Relaxed structures: P42/mnm ZnF2(100) on P-3m1 CaMg2N2(0001)

6 cells of ZnF2(100) on 8 of CaMg2N2(0001), with [001] along [1-100]; the film is strained by +0.3% and −2.6% in the plane and +1.6% along its normal. The learned potential PET-MAD placed the film on the substrate, for up to three pairs of terminations. DFT then relaxed up to 6 Å on each side of the interface, with the rest of the substrate held and the rest of the film rigid, and the same atoms of each slab alone.

The interface (24 Ca, 96 F, 48 Mg, 48 N and 48 Zn atoms), relaxed in r2SCAN+rVV10:
264
Lattice="0 6.1023 0 -14.0926 0 0 0 0 50.4" pbc="T T F"
Mg -12.331 1.019 6.59
Mg -8.808 1.019 6.59
Mg -5.285 1.019 6.59
Mg -1.761 1.019 6.59
Mg -10.569 4.07 6.59
Mg -7.046 4.07 6.59
Mg -3.523 4.07 6.59
Mg 0 4.07 6.59
N -10.569 2.035 7.181
N -7.046 2.035 7.181
N -3.522 2.035 7.181
N 0.001 2.035 7.181
N -12.33 5.086 7.181
N -8.807 5.086 7.181
N -5.284 5.086 7.181
N -1.761 5.086 7.181
Ca -14.086 0.004 8.783
Ca -10.563 0.004 8.783
Ca -7.04 0.004 8.783
Ca -3.517 0.004 8.783
Ca -12.324 3.055 8.783
Ca -8.801 3.055 8.783
Ca -5.278 3.055 8.783
Ca -1.755 3.055 8.783
N -12.33 1.017 10.409
N -8.807 1.017 10.409
N -5.284 1.017 10.409
N -1.761 1.017 10.409
N -10.569 4.068 10.409
N -7.045 4.068 10.409
N -3.522 4.068 10.409
N 0.001 4.068 10.409
Mg -10.569 2.034 10.954
Mg -7.046 2.034 10.954
Mg -3.523 2.034 10.954
Mg 0.001 2.034 10.954
Mg -12.33 5.085 10.954
Mg -8.807 5.085 10.954
Mg -5.284 5.085 10.954
Mg -1.761 5.085 10.954
Mg -12.331 1.017 12.643
Mg -8.808 1.017 12.643
Mg -5.285 1.017 12.643
Mg -1.762 1.017 12.643
Mg -10.569 4.068 12.643
Mg -7.046 4.068 12.643
Mg -3.523 4.068 12.643
Mg 0 4.068 12.643
N -10.569 2.034 13.202
N -7.046 2.034 13.202
N -3.523 2.034 13.202
N 0 2.034 13.202
N -12.331 5.085 13.202
N -8.808 5.085 13.202
N -5.285 5.085 13.202
N -1.762 5.085 13.202
Ca -10.569 0 14.818
Ca -7.046 0 14.818
Ca -3.523 0 14.818
Ca 0 0 14.818
Ca -12.331 3.051 14.818
Ca -8.808 3.051 14.818
Ca -5.285 3.051 14.818
Ca -1.762 3.051 14.818
N -12.331 1.017 16.435
N -8.808 1.017 16.435
N -5.285 1.017 16.435
N -1.762 1.017 16.435
N -10.569 4.068 16.435
N -7.046 4.068 16.435
N -3.523 4.068 16.435
N 0 4.068 16.435
Mg -10.569 2.034 16.993
Mg -7.046 2.034 16.993
Mg -3.523 2.034 16.993
Mg 0 2.034 16.993
Mg -12.331 5.085 16.993
Mg -8.808 5.085 16.993
Mg -5.285 5.085 16.993
Mg -1.762 5.085 16.993
Mg -12.311 1.012 18.697
Mg -8.793 0.998 18.707
Mg -5.273 1.023 18.698
Mg -1.755 1.02 18.679
Mg -14.081 4.058 18.703
Mg -10.568 4.073 18.687
Mg -7.025 4.066 18.694
Mg -3.503 4.065 18.701
N -3.509 2.032 19.242
N -1.737 5.097 19.235
N -14.066 2.013 19.255
N -10.559 2.034 19.258
N -7.033 2.04 19.259
N -12.317 5.087 19.272
N -8.793 5.063 19.252
N -5.273 5.08 19.259
Ca -8.841 3.009 20.807
Ca -0.024 6.073 20.838
Ca -6.979 0.047 20.883
Ca -5.188 3.045 20.908
Ca -1.701 3.024 20.883
Ca -12.299 3.087 20.886
Ca -10.479 6.069 20.908
Ca -3.508 6.089 20.854
N -8.736 1.003 22.221
N -14.039 4.056 22.266
N -3.412 4.059 22.34
N -5.238 1.009 22.36
N -10.496 4.06 22.423
N -1.686 1.015 22.533
N -12.131 1.014 23.01
Mg -1.662 5.073 23.011
Mg -7.029 1.918 23.112
Mg -3.499 2.046 23.063
Mg -10.293 2.092 23.147
N -6.869 4.077 23.073
Mg -12.326 4.963 23.124
Mg -14.085 2.138 23.247
Mg -8.841 5.186 23.193
Mg -5.007 5.167 23.227
F -8.176 2.118 24.829
Zn -12.179 0.89 24.997
F -3.761 2.212 24.998
Zn -7.063 3.941 25.016
F -13.066 5.13 24.954
F -3.888 5.34 24.999
F -13.531 2.46 25.133
F -8.559 5.444 25.111
Zn -2.825 0.703 25.908
Zn -2.942 3.776 25.867
Zn -7.524 0.76 26.08
Zn -12.229 3.767 26.08
F -11.158 2.139 26.323
F -1.717 5.237 26.421
F -6.302 2.269 26.496
F -11.112 5.299 26.535
F -6.37 5.272 26.477
F -1.814 2.271 26.598
F -13.655 0.689 27.273
F -8.939 3.663 27.31
F -4.131 0.677 27.385
F -4.145 3.771 27.388
F -8.832 0.706 27.468
F -13.545 3.756 27.494
Zn -9.887 5.208 28.097
Zn -9.937 2.214 28.151
Zn -5.217 2.226 28.17
Zn -0.484 2.185 28.166
Zn -5.236 5.265 28.186
Zn -0.478 5.31 28.176
F -10.906 0.68 29.024
F -6.251 0.693 28.981
F -1.577 0.682 29.004
F -10.996 3.713 28.986
F -1.538 3.76 29.002
F -6.197 3.742 29.052
F -8.548 5.249 29.647
F -13.28 2.196 29.69
F -8.555 2.213 29.681
F -3.866 2.21 29.654
F -13.273 5.273 29.699
F -3.877 5.264 29.67
Zn -12.274 0.683 30.539
Zn -7.576 0.683 30.539
Zn -2.878 0.683 30.539
Zn -12.274 3.734 30.539
Zn -7.576 3.734 30.539
Zn -2.878 3.734 30.539
F -11.357 2.212 31.496
F -6.659 2.212 31.496
F -1.962 2.212 31.496
F -11.357 5.263 31.496
F -6.659 5.263 31.496
F -1.962 5.263 31.496
F -13.704 0.688 31.963
F -9.006 0.688 31.963
F -4.308 0.688 31.963
F -13.704 3.739 31.963
F -9.006 3.739 31.963
F -4.308 3.739 31.963
Zn -9.923 2.209 32.918
Zn -5.225 2.209 32.918
Zn -0.528 2.209 32.918
Zn -9.923 5.26 32.918
Zn -5.225 5.26 32.918
Zn -0.528 5.26 32.918
F -10.839 0.678 33.875
F -6.142 0.678 33.875
F -1.444 0.678 33.875
F -10.839 3.729 33.875
F -6.142 3.729 33.875
F -1.444 3.729 33.875
F -13.186 2.203 34.338
F -8.488 2.203 34.338
F -3.791 2.203 34.338
F -13.186 5.254 34.338
F -8.488 5.254 34.338
F -3.791 5.254 34.338
Zn -12.274 0.683 35.297
Zn -7.576 0.683 35.297
Zn -2.878 0.683 35.297
Zn -12.274 3.734 35.297
Zn -7.576 3.734 35.297
Zn -2.878 3.734 35.297
F -11.357 2.212 36.254
F -6.659 2.212 36.254
F -1.962 2.212 36.254
F -11.357 5.263 36.254
F -6.659 5.263 36.254
F -1.962 5.263 36.254
F -13.704 0.688 36.722
F -9.006 0.688 36.722
F -4.308 0.688 36.722
F -13.704 3.739 36.722
F -9.006 3.739 36.722
F -4.308 3.739 36.722
Zn -9.923 2.209 37.677
Zn -5.225 2.209 37.677
Zn -0.528 2.209 37.677
Zn -9.923 5.26 37.677
Zn -5.225 5.26 37.677
Zn -0.528 5.26 37.677
F -10.869 0.682 38.6
F -6.171 0.682 38.6
F -1.474 0.682 38.6
F -10.869 3.733 38.6
F -6.171 3.733 38.6
F -1.474 3.733 38.6
F -13.223 2.208 39.14
F -8.526 2.208 39.14
F -3.828 2.208 39.14
F -13.223 5.259 39.14
F -8.526 5.259 39.14
F -3.828 5.259 39.14
Zn -12.265 0.683 40.059
Zn -7.567 0.683 40.059
Zn -2.87 0.683 40.059
Zn -12.265 3.734 40.059
Zn -7.567 3.734 40.059
Zn -2.87 3.734 40.059
F -11.271 2.209 40.945
F -6.574 2.209 40.945
F -1.876 2.209 40.945
F -11.271 5.26 40.945
F -6.574 5.26 40.945
F -1.876 5.26 40.945
F -13.566 0.682 41.586
F -8.868 0.682 41.586
F -4.171 0.682 41.586
F -13.566 3.733 41.586
F -8.868 3.733 41.586
F -4.171 3.733 41.586
Zn -9.952 2.206 42.457
Zn -5.255 2.206 42.457
Zn -0.557 2.206 42.457
Zn -9.952 5.257 42.457
Zn -5.255 5.257 42.457
Zn -0.557 5.257 42.457
F -10.553 0.681 43.457
F -5.855 0.681 43.457
F -1.157 0.681 43.457
F -10.553 3.732 43.457
F -5.855 3.732 43.457
F -1.157 3.732 43.457

The strained slab of P42/mnm ZnF2(100) alone (96 F and 48 Zn atoms), relaxed in r2SCAN+rVV10:
144
Lattice="0 6.1023 0 -14.0926 0 0 0 0 32" pbc="T T F"
F -12.668 2.215 6.666
F -7.971 2.213 6.666
F -3.272 2.213 6.667
F -12.668 5.266 6.666
F -7.969 5.264 6.666
F -3.272 5.264 6.666
Zn -12.072 0.689 7.666
Zn -7.374 0.688 7.665
Zn -2.676 0.688 7.666
Zn -12.072 3.74 7.666
Zn -7.374 3.738 7.666
Zn -2.676 3.739 7.666
F -10.97 2.215 8.518
F -6.271 2.214 8.517
F -1.574 2.214 8.518
F -10.969 5.266 8.518
F -6.272 5.265 8.517
F -1.574 5.265 8.518
F -13.382 0.689 9.173
F -8.684 0.689 9.173
F -3.986 0.689 9.173
F -13.382 3.74 9.173
F -8.684 3.74 9.173
F -3.986 3.74 9.173
Zn -9.684 2.215 10.055
Zn -4.987 2.214 10.055
Zn -0.289 2.215 10.055
Zn -9.684 5.266 10.055
Zn -4.987 5.266 10.055
Zn -0.289 5.266 10.055
F -10.646 0.689 10.968
F -5.949 0.689 10.968
F -1.251 0.689 10.968
F -10.647 3.74 10.968
F -5.949 3.74 10.968
F -1.251 3.74 10.969
F -12.989 2.215 11.512
F -8.291 2.215 11.512
F -3.594 2.215 11.512
F -12.988 5.266 11.512
F -8.291 5.266 11.512
F -3.594 5.266 11.512
Zn -12.039 0.69 12.432
Zn -7.341 0.69 12.432
Zn -2.644 0.69 12.432
Zn -12.039 3.741 12.432
Zn -7.341 3.741 12.432
Zn -2.644 3.741 12.432
F -11.122 2.219 13.388
F -6.425 2.219 13.388
F -1.727 2.219 13.388
F -11.122 5.27 13.388
F -6.425 5.27 13.388
F -1.727 5.27 13.388
F -13.469 0.694 13.856
F -8.771 0.694 13.856
F -4.074 0.694 13.856
F -13.469 3.745 13.856
F -8.771 3.745 13.856
F -4.074 3.745 13.856
Zn -9.688 2.216 14.811
Zn -4.99 2.216 14.811
Zn -0.293 2.216 14.811
Zn -9.688 5.267 14.811
Zn -4.99 5.267 14.811
Zn -0.293 5.267 14.811
F -10.605 0.685 15.767
F -5.907 0.685 15.767
F -1.21 0.685 15.767
F -10.605 3.736 15.767
F -5.907 3.736 15.767
F -1.21 3.736 15.767
F -12.951 2.21 16.231
F -8.254 2.21 16.231
F -3.556 2.21 16.231
F -12.951 5.261 16.231
F -8.254 5.261 16.231
F -3.556 5.261 16.231
Zn -12.039 0.69 17.19
Zn -7.341 0.69 17.19
Zn -2.644 0.69 17.19
Zn -12.039 3.741 17.19
Zn -7.341 3.741 17.19
Zn -2.644 3.741 17.19
F -11.122 2.219 18.147
F -6.425 2.219 18.147
F -1.727 2.219 18.147
F -11.122 5.27 18.147
F -6.425 5.27 18.147
F -1.727 5.27 18.147
F -13.469 0.694 18.614
F -8.771 0.694 18.614
F -4.074 0.694 18.614
F -13.469 3.745 18.614
F -8.771 3.745 18.614
F -4.074 3.745 18.614
Zn -9.688 2.216 19.57
Zn -4.99 2.216 19.57
Zn -0.293 2.216 19.57
Zn -9.688 5.267 19.57
Zn -4.99 5.267 19.57
Zn -0.293 5.267 19.57
F -10.634 0.688 20.493
F -5.937 0.688 20.493
F -1.239 0.688 20.493
F -10.634 3.739 20.493
F -5.937 3.739 20.493
F -1.239 3.739 20.493
F -12.989 2.214 21.033
F -8.291 2.214 21.033
F -3.594 2.214 21.033
F -12.989 5.265 21.033
F -8.291 5.265 21.033
F -3.594 5.265 21.033
Zn -12.03 0.69 21.952
Zn -7.333 0.69 21.952
Zn -2.635 0.69 21.952
Zn -12.03 3.741 21.952
Zn -7.333 3.741 21.952
Zn -2.635 3.741 21.952
F -11.037 2.215 22.838
F -6.339 2.215 22.838
F -1.642 2.215 22.838
F -11.037 5.266 22.838
F -6.339 5.266 22.838
F -1.642 5.266 22.838
F -13.331 0.688 23.479
F -8.634 0.688 23.479
F -3.936 0.688 23.479
F -13.331 3.74 23.479
F -8.634 3.74 23.479
F -3.936 3.74 23.479
Zn -9.718 2.213 24.35
Zn -5.02 2.213 24.35
Zn -0.323 2.213 24.35
Zn -9.718 5.264 24.35
Zn -5.02 5.264 24.35
Zn -0.323 5.264 24.35
F -10.318 0.687 25.35
F -5.62 0.687 25.35
F -0.923 0.687 25.35
F -10.318 3.738 25.35
F -5.62 3.738 25.35
F -0.923 3.738 25.35
